Relaxed crystal structures

In3Ga5O12 (Cm), relaxed in r2SCAN:
{"group": "Cm", "cell": {"a": 12.787, "b": 3.177, "c": 11.968, "beta": 102.47}, "sites": [["Ga", "2a", 0.09, 0, 0.397], ["Ga", "2a", 0.1005, 0, 0.9041], ["Ga", "2a", 0.9155, 0, 0.1121], ["Ga", "2a", 0.9101, 0, 0.6], ["Ga", "2a", 0.3521, 0, 0.3495], ["In", "2a", 0.3536, 0, 0.8483], ["In", "2a", 0.6649, 0, 0.1653], ["In", "2a", 0.6572, 0, 0.6587], ["O", "2a", 0.1729, 0, 0.0527], ["O", "2a", 0.164, 0, 0.5453], ["O", "2a", 0.8496, 0, 0.446], ["O", "2a", 0.8462, 0, 0.9614], ["O", "2a", 0.1847, 0, 0.2965], ["O", "2a", 0.1769, 0, 0.7884], ["O", "2a", 0.8403, 0, 0.2302], ["O", "2a", 0.834, 0, 0.7164], ["O", "2a", 0.4933, 0, 0.1319], ["O", "2a", 0.4863, 0, 0.6258], ["O", "2a", 0.5108, 0, 0.3731], ["O", "2a", 0.5242, 0, 0.8797]]}
